Relaxed structures: I4/mmm In(001) on P63/mcm Ta5N6(10-10)

10 cells of In(001) on 2 of Ta5N6(10-10), with [3-10] along [1-210]; the film is strained by −0.5% and −1.0% in the plane and +2.0% along its normal. The learned potential PET-MAD placed the film on the substrate, for up to three pairs of terminations. DFT then relaxed up to 6 Å on each side of the interface, with the rest of the substrate held and the rest of the film rigid, and the same atoms of each slab alone.

The interface (In50N72Ta60), relaxed in r2SCAN+rVV10:
182
Lattice="10.3499 0 0 0 10.404 0 0 0 38.4" pbc="T T F"
N 0.755 1.296 7.22
N 5.93 1.296 7.22
N 0.753 3.904 7.225
N 5.928 3.904 7.225
N 4.422 6.496 7.227
N 9.597 6.496 7.227
N 4.42 9.104 7.228
N 9.595 9.104 7.228
Ta 4.464 2.599 7.266
Ta 9.639 2.599 7.266
Ta 0.707 7.8 7.273
Ta 5.882 7.8 7.273
Ta 0.002 0.002 8.454
Ta 5.177 0.002 8.454
Ta 5.173 5.198 8.458
Ta 10.348 5.198 8.458
N 3.481 1.267 8.61
N 8.656 1.267 8.61
Ta 1.764 2.6 8.587
Ta 6.939 2.6 8.587
N 3.478 3.93 8.612
N 8.653 3.93 8.612
N 1.696 6.47 8.612
N 6.871 6.47 8.612
Ta 3.412 7.803 8.589
Ta 8.587 7.803 8.589
N 1.696 9.133 8.614
N 6.871 9.133 8.614
Ta 2.588 0.004 10.126
Ta 7.763 0.004 10.126
N 0.917 1.269 10.104
N 6.092 1.269 10.104
N 0.918 3.928 10.102
N 6.093 3.928 10.102
Ta 2.589 5.204 10.123
Ta 7.764 5.204 10.123
N 4.258 6.473 10.105
N 9.433 6.473 10.105
N 4.255 9.13 10.102
N 9.43 9.13 10.102
Ta 4.379 2.598 10.191
Ta 9.554 2.598 10.191
Ta 0.797 7.801 10.194
Ta 5.972 7.801 10.194
N 3.441 1.254 11.62
N 8.616 1.254 11.62
Ta 1.708 2.6 11.624
Ta 6.883 2.6 11.624
N 3.442 3.945 11.618
N 8.617 3.945 11.618
N 1.736 6.459 11.619
N 6.911 6.459 11.619
Ta 3.468 7.803 11.625
Ta 8.643 7.803 11.625
N 1.734 9.145 11.618
N 6.909 9.145 11.618
Ta 2.587 0 13.115
Ta 7.762 0 13.115
N 0.881 1.263 13.147
N 6.056 1.263 13.147
Ta 4.337 2.601 13.072
Ta 9.512 2.601 13.072
N 0.881 3.939 13.147
N 6.056 3.939 13.147
Ta 2.587 5.202 13.115
Ta 7.762 5.202 13.115
N 4.294 6.465 13.147
N 9.469 6.465 13.147
Ta 0.838 7.803 13.072
Ta 6.013 7.803 13.072
N 4.294 9.141 13.147
N 9.469 9.141 13.147
Ta 0.001 -0.001 14.643
N 3.476 1.252 14.573
N 8.653 1.251 14.576
Ta 1.758 2.602 14.646
Ta 6.936 2.598 14.646
N 3.477 3.949 14.575
N 8.652 3.949 14.576
Ta 5.176 5.2 14.64
N 1.7 6.454 14.575
N 6.873 6.454 14.574
Ta 3.415 7.805 14.645
Ta 8.594 7.801 14.646
N 1.698 9.152 14.576
N 6.874 9.152 14.572
Ta 5.175 0.001 14.657
Ta 0 5.203 14.656
N 0.843 1.26 16.091
N 6.018 1.252 16.097
Ta 4.287 2.595 16.093
Ta 9.463 2.602 16.097
N 0.841 3.945 16.102
N 6.021 3.935 16.083
N 4.331 6.467 16.083
N 9.513 6.456 16.103
Ta 0.89 7.8 16.096
Ta 6.065 7.807 16.09
N 9.51 9.142 16.091
N 4.334 9.15 16.096
N 3.49 1.284 17.634
Ta 1.798 2.597 17.564
Ta 6.98 2.598 17.565
N 3.511 3.908 17.635
Ta 5.18 5.206 17.634
N 1.686 6.487 17.648
N 6.85 6.488 17.624
Ta 3.373 7.801 17.566
Ta 8.555 7.805 17.563
N 1.674 9.12 17.649
N 6.867 9.121 17.626
Ta 0.003 -0.001 17.658
N 8.681 1.28 17.652
N 8.671 3.913 17.651
Ta 0.006 5.195 17.679
Ta 5.177 10.398 17.68
N 0.94 1.235 19.007
N 6.093 3.963 18.995
Ta 2.603 5.196 19.044
Ta 7.755 5.209 19.038
N 4.257 6.436 19.006
N 9.421 9.167 19.006
Ta 2.618 10.398 19.05
N 6.129 1.26 19.072
Ta 4.53 2.568 19.076
Ta 9.694 2.602 19.111
N 0.959 3.947 19.067
N 9.402 6.449 19.065
Ta 0.661 7.79 19.1
Ta 5.826 7.83 19.068
N 4.222 9.135 19.076
Ta 7.74 10.401 19.052
In 8.045 3.592 21.369
In 2.093 6.616 21.442
In 9.079 0.745 21.534
In 3.667 1.09 21.526
In 3.966 4.086 21.505
In 6.403 6.298 21.474
In 6.662 9.307 21.497
In 1.305 9.572 21.52
In 0.827 3.544 21.64
In 9.416 6.814 21.605
In 6.277 2.734 23.529
In 3.355 8.163 23.576
In 5.255 10.392 23.836
In 4.918 5.57 23.903
In 2.523 2.406 24.079
In 7.529 7.832 24.064
In 9.707 1.572 24.245
In 8.683 4.772 24.158
In 1.383 5.535 24.188
In 0.235 8.821 24.181
In 1.371 0.449 26.415
In 4.476 1.489 26.415
In 7.581 2.53 26.415
In 0.336 3.57 26.415
In 3.441 4.611 26.415
In 6.546 5.651 26.415
In 9.651 6.691 26.415
In 2.406 7.732 26.415
In 5.511 8.772 26.415
In 8.616 9.813 26.415
In 6.547 0.442 28.783
In 9.652 1.482 28.783
In 2.407 2.522 28.783
In 5.512 3.563 28.783
In 8.617 4.603 28.783
In 1.372 5.644 28.783
In 4.477 6.684 28.783
In 7.582 7.724 28.783
In 0.337 8.765 28.783
In 3.442 9.805 28.783
In 1.372 0.447 31.169
In 4.477 1.488 31.169
In 7.582 2.528 31.169
In 0.337 3.568 31.169
In 3.442 4.609 31.169
In 6.547 5.649 31.169
In 9.652 6.69 31.169
In 2.407 7.73 31.169
In 5.512 8.77 31.169
In 8.617 9.811 31.169

The strained slab of I4/mmm In(001) alone (In50), relaxed in r2SCAN+rVV10:
50
Lattice="10.3499 0 0 0 10.404 0 0 0 23.04" pbc="T T F"
In 1.449 0.416 6.766
In 4.554 1.457 6.766
In 7.659 2.497 6.766
In 0.414 3.538 6.766
In 3.519 4.578 6.766
In 6.624 5.618 6.766
In 9.729 6.659 6.766
In 2.484 7.699 6.766
In 5.589 8.739 6.766
In 8.694 9.78 6.766
In 6.624 0.413 9.152
In 9.729 1.453 9.152
In 2.484 2.494 9.152
In 5.589 3.534 9.152
In 8.694 4.575 9.152
In 1.449 5.615 9.152
In 4.554 6.655 9.152
In 7.659 7.696 9.152
In 0.414 8.736 9.152
In 3.519 9.777 9.152
In 1.449 0.416 11.52
In 4.554 1.456 11.52
In 7.659 2.497 11.52
In 0.414 3.537 11.52
In 3.519 4.577 11.52
In 6.624 5.618 11.52
In 9.729 6.658 11.52
In 2.484 7.699 11.52
In 5.589 8.739 11.52
In 8.694 9.779 11.52
In 6.625 0.408 13.888
In 9.73 1.449 13.888
In 2.485 2.489 13.888
In 5.59 3.53 13.888
In 8.695 4.57 13.888
In 1.45 5.61 13.888
In 4.555 6.651 13.888
In 7.66 7.691 13.888
In 0.415 8.732 13.888
In 3.52 9.772 13.888
In 1.45 0.414 16.274
In 4.556 1.454 16.274
In 7.66 2.495 16.274
In 0.415 3.535 16.274
In 3.521 4.576 16.274
In 6.625 5.616 16.274
In 9.73 6.656 16.274
In 2.486 7.697 16.274
In 5.59 8.737 16.274
In 8.695 9.778 16.274

The interface (In50N72Ta60), relaxed in r2SCAN+rVV10:
182
Lattice="10.3499 0 0 0 10.404 0 0 0 38.4" pbc="T T F"
N 0.916 3.616 6.893
N 6.091 3.616 6.893
N 4.46 6.543 6.897
N 9.635 6.543 6.897
Ta 0.77 7.78 6.999
Ta 5.945 7.78 6.999
Ta 0.068 4.936 7.929
Ta 5.243 4.936 7.929
Ta 1.974 2.66 8.233
Ta 7.148 2.66 8.233
N 1.752 9.134 8.225
N 6.927 9.134 8.225
N 3.521 1.212 8.261
N 8.696 1.212 8.261
N 1.685 6.419 8.253
N 6.86 6.419 8.253
Ta 3.436 7.754 8.293
Ta 8.611 7.754 8.293
N 3.523 3.985 8.398
N 8.698 3.985 8.398
Ta 5.083 10.299 8.383
Ta 10.258 10.299 8.383
N 0.9 1.29 9.617
N 6.075 1.29 9.617
N 0.954 3.916 9.649
N 6.129 3.916 9.649
Ta 2.525 10.389 9.696
Ta 7.7 10.389 9.696
Ta 4.375 2.572 9.821
Ta 9.55 2.572 9.821
Ta 2.63 5.287 9.778
Ta 7.805 5.287 9.778
N 4.285 6.474 9.772
N 9.46 6.474 9.772
N 4.3 9.145 9.774
N 9.475 9.145 9.774
Ta 0.823 7.768 9.857
Ta 5.998 7.768 9.857
N 3.407 1.244 11.264
N 8.582 1.244 11.264
Ta 1.705 2.599 11.254
Ta 6.88 2.599 11.254
N 3.424 3.941 11.262
N 8.599 3.941 11.262
N 1.722 6.466 11.295
N 6.897 6.466 11.295
Ta 3.478 7.809 11.29
Ta 8.653 7.809 11.29
N 1.746 9.142 11.277
N 6.921 9.142 11.277
Ta 4.337 2.601 12.715
Ta 9.512 2.601 12.715
Ta 0.838 7.803 12.715
Ta 6.013 7.803 12.715
Ta 2.587 0 12.758
Ta 7.762 0 12.758
N 0.881 1.263 12.79
N 6.056 1.263 12.79
N 0.881 3.939 12.79
N 6.056 3.939 12.79
Ta 2.587 5.202 12.758
Ta 7.762 5.202 12.758
N 4.294 6.465 12.79
N 9.469 6.465 12.79
N 4.294 9.141 12.79
N 9.469 9.141 12.79
N 3.469 1.263 14.22
N 8.643 1.263 14.22
N 3.469 3.939 14.22
N 8.643 3.939 14.22
N 1.706 6.465 14.22
N 6.881 6.465 14.22
N 1.706 9.141 14.22
N 6.881 9.141 14.22
Ta 0 0 14.252
Ta 5.175 0 14.252
Ta 1.75 2.601 14.295
Ta 6.925 2.601 14.295
Ta 0 5.202 14.252
Ta 5.175 5.202 14.252
Ta 3.425 7.803 14.295
Ta 8.6 7.803 14.295
N 0.84 1.254 15.727
N 6.015 1.252 15.726
Ta 4.28 2.606 15.731
Ta 9.456 2.611 15.728
N 0.842 3.955 15.728
N 6.008 3.95 15.728
N 4.357 6.447 15.744
N 9.536 6.447 15.742
N 4.357 9.15 15.745
N 9.533 9.154 15.742
Ta 0.9 7.804 15.766
Ta 6.074 7.803 15.758
Ta 1.776 2.586 17.17
Ta 6.95 2.579 17.171
Ta 3.417 7.802 17.184
Ta 8.58 7.797 17.174
Ta 5.163 0.067 17.294
Ta 10.332 0.079 17.285
N 3.489 1.266 17.258
N 8.666 1.273 17.26
N 3.487 3.922 17.26
N 8.659 3.934 17.26
Ta 0.021 5.164 17.306
Ta 5.201 5.179 17.317
N 6.871 6.486 17.325
N 1.66 9.101 17.342
N 6.839 9.107 17.325
N 1.687 6.501 17.373
N 4.266 9.172 18.607
N 9.428 9.173 18.604
N 6.081 1.24 18.718
N 0.909 1.252 18.698
Ta 4.326 2.591 18.743
Ta 9.5 2.602 18.747
N 0.877 3.916 18.673
N 6.054 3.899 18.662
N 9.429 6.44 18.666
N 4.246 6.454 18.673
Ta 2.634 5.176 18.787
Ta 7.786 5.173 18.793
Ta 5.874 7.718 18.791
Ta 0.665 7.768 18.824
Ta 2.522 10.184 18.992
Ta 7.685 10.19 18.986
N 3.284 1.296 20.071
N 8.458 1.302 20.071
Ta 1.765 2.654 20.124
Ta 6.936 2.673 20.137
N 1.659 9 20.158
N 6.943 8.956 20.204
In 6.431 5.899 21.247
In 4.041 4.388 21.317
In 1.408 6.028 21.291
In 9.257 4.382 21.351
In 8.696 7.822 21.441
In 9.961 1.308 21.706
In 5.186 8.797 21.692
In 4.759 1.347 21.799
In 1.153 9.192 22.285
In 2.17 2.878 23.108
In 7.401 2.714 23.184
In 3.285 7.842 24.006
In 6.248 7.027 24.09
In 8.691 5.277 24.294
In 1.402 5.477 24.304
In 6.651 10.294 24.334
In 4.824 4.005 24.388
In 9.469 8.727 24.528
In 3.319 0.537 24.55
In 10.153 1.746 24.636
In 8.43 0.652 26.792
In 5.325 1.692 26.792
In 2.22 2.733 26.792
In 9.465 3.773 26.792
In 6.36 4.814 26.792
In 3.255 5.854 26.792
In 0.15 6.894 26.792
In 7.395 7.935 26.792
In 4.29 8.975 26.792
In 1.185 10.016 26.792
In 3.256 0.659 29.161
In 0.151 1.7 29.161
In 7.396 2.74 29.161
In 4.291 3.781 29.161
In 1.186 4.821 29.161
In 8.431 5.861 29.161
In 5.326 6.902 29.161
In 2.221 7.942 29.161
In 9.466 8.983 29.161
In 6.361 10.023 29.161
In 8.432 0.654 31.547
In 5.327 1.694 31.547
In 2.222 2.735 31.547
In 9.467 3.775 31.547
In 6.362 4.815 31.547
In 3.257 5.856 31.547
In 0.152 6.896 31.547
In 7.397 7.937 31.547
In 4.292 8.977 31.547
In 1.187 10.017 31.547

The interface (In50N72Ta60), relaxed in r2SCAN+rVV10:
182
Lattice="10.3499 0 0 0 10.404 0 0 0 38.4" pbc="T T F"
N 3.532 1.222 7.444
N 8.707 1.222 7.444
N 3.536 3.979 7.442
N 8.711 3.979 7.442
N 1.65 6.424 7.447
N 6.825 6.424 7.447
N 1.645 9.18 7.445
N 6.82 9.18 7.445
Ta 2.013 2.604 7.544
Ta 7.188 2.604 7.544
Ta 3.166 7.8 7.546
Ta 8.34 7.8 7.546
Ta 0.002 0.001 7.614
Ta 5.177 0.001 7.614
Ta 0.005 5.198 7.606
Ta 5.181 5.198 7.606
N 0.881 1.255 8.91
N 6.056 1.255 8.91
Ta 4.394 2.602 8.945
Ta 9.569 2.602 8.945
N 0.877 3.95 8.919
N 6.052 3.95 8.919
Ta 2.592 5.195 8.925
Ta 7.767 5.195 8.925
N 4.299 6.455 8.911
N 9.474 6.455 8.911
Ta 0.782 7.803 8.946
Ta 5.957 7.803 8.946
N 4.298 9.146 8.915
N 9.473 9.146 8.915
Ta 2.593 10.402 8.927
Ta 7.768 10.402 8.927
N 3.427 1.274 10.454
N 8.602 1.274 10.454
Ta 1.699 2.6 10.459
Ta 6.874 2.6 10.459
N 3.428 3.926 10.455
N 8.603 3.926 10.455
N 1.753 6.478 10.455
N 6.928 6.478 10.455
Ta 3.479 7.8 10.463
Ta 8.654 7.8 10.463
N 1.751 9.126 10.455
N 6.926 9.126 10.455
Ta 2.588 0.001 11.921
Ta 7.763 0.001 11.921
Ta 4.342 2.6 11.887
Ta 9.517 2.6 11.887
Ta 2.583 5.202 11.922
Ta 7.758 5.202 11.922
Ta 0.834 7.804 11.888
Ta 6.009 7.804 11.888
N 0.884 1.262 11.96
N 6.059 1.262 11.96
N 0.882 3.938 11.959
N 6.057 3.938 11.959
N 4.293 6.462 11.964
N 9.468 6.462 11.964
N 4.293 9.142 11.961
N 9.468 9.142 11.961
Ta 0 0 13.426
Ta 5.175 0 13.426
N 3.469 1.263 13.394
N 8.643 1.263 13.394
N 3.469 3.939 13.394
N 8.643 3.939 13.394
Ta 0 5.202 13.426
Ta 5.175 5.202 13.426
N 1.706 6.465 13.394
N 6.881 6.465 13.394
N 1.706 9.141 13.394
N 6.881 9.141 13.394
Ta 1.75 2.601 13.468
Ta 6.925 2.601 13.468
Ta 3.425 7.803 13.468
Ta 8.6 7.803 13.468
N 0.823 1.247 14.918
N 5.998 1.251 14.914
Ta 4.28 2.6 14.917
Ta 9.455 2.6 14.918
N 0.822 3.95 14.916
N 5.997 3.954 14.917
N 4.353 6.449 14.917
N 9.528 6.453 14.916
Ta 0.895 7.803 14.918
Ta 6.071 7.803 14.917
N 4.353 9.153 14.914
N 9.528 9.157 14.918
N 3.496 1.272 16.437
N 8.67 1.272 16.447
Ta 1.769 2.596 16.355
Ta 6.945 2.604 16.354
N 3.494 3.926 16.44
N 8.673 3.928 16.439
N 1.677 6.475 16.439
N 6.857 6.477 16.441
Ta 3.405 7.799 16.354
Ta 8.581 7.808 16.355
N 1.681 9.131 16.447
N 6.854 9.132 16.438
Ta 0 -0.001 16.466
Ta 5.175 -0.001 16.453
Ta -0.001 5.202 16.452
Ta 5.175 5.202 16.467
N 0.907 1.249 17.893
N 6.077 1.269 17.876
N 0.903 3.933 17.876
N 6.08 3.953 17.891
N 4.271 6.451 17.892
N 9.448 6.471 17.877
N 4.274 9.134 17.878
N 9.444 9.155 17.893
Ta 7.738 0.004 18.005
Ta 4.382 2.604 17.953
Ta 9.555 2.598 17.963
Ta 2.568 5.203 17.997
Ta 7.784 5.201 17.997
Ta 0.795 7.806 17.964
Ta 5.968 7.799 17.954
Ta 2.614 10.399 18.004
N 3.388 1.266 19.292
N 8.521 1.303 19.293
N 3.349 3.9 19.285
N 8.565 3.939 19.291
N 1.786 6.465 19.291
N 7.002 6.503 19.285
N 1.829 9.101 19.292
N 6.962 9.137 19.292
Ta 1.826 2.579 19.372
Ta 6.989 2.632 19.368
Ta 3.362 7.772 19.368
Ta 8.524 7.825 19.372
In 4.821 1.508 21.098
In 10.01 3.71 21.088
In 0.34 6.692 21.087
In 5.53 8.893 21.099
In 8.889 0.113 21.259
In 3.714 5.039 21.264
In 6.635 5.362 21.263
In 1.463 10.288 21.259
In 2.348 2.649 22.549
In 7.578 2.567 22.506
In 2.773 7.833 22.506
In 8.001 7.751 22.549
In 3.599 0.073 23.84
In 6.752 10.328 23.84
In 5.141 3.534 23.934
In 8.778 5.026 23.941
In 1.572 5.375 23.941
In 5.208 6.865 23.935
In 10.178 1.631 23.997
In 0.172 8.769 23.996
In 1.553 0.518 26.296
In 4.658 1.558 26.296
In 7.763 2.599 26.296
In 0.518 3.639 26.296
In 3.623 4.68 26.296
In 6.728 5.72 26.296
In 9.833 6.761 26.296
In 2.588 7.801 26.296
In 5.693 8.841 26.296
In 8.798 9.882 26.296
In 6.729 0.511 28.664
In 9.834 1.551 28.664
In 2.589 2.592 28.664
In 5.694 3.632 28.664
In 8.799 4.672 28.664
In 1.554 5.713 28.664
In 4.659 6.753 28.664
In 7.764 7.794 28.664
In 0.519 8.834 28.664
In 3.624 9.874 28.664
In 1.554 0.516 31.05
In 4.659 1.557 31.05
In 7.764 2.597 31.05
In 0.519 3.638 31.05
In 3.624 4.678 31.05
In 6.729 5.718 31.05
In 9.834 6.759 31.05
In 2.589 7.799 31.05
In 5.694 8.84 31.05
In 8.799 9.88 31.05
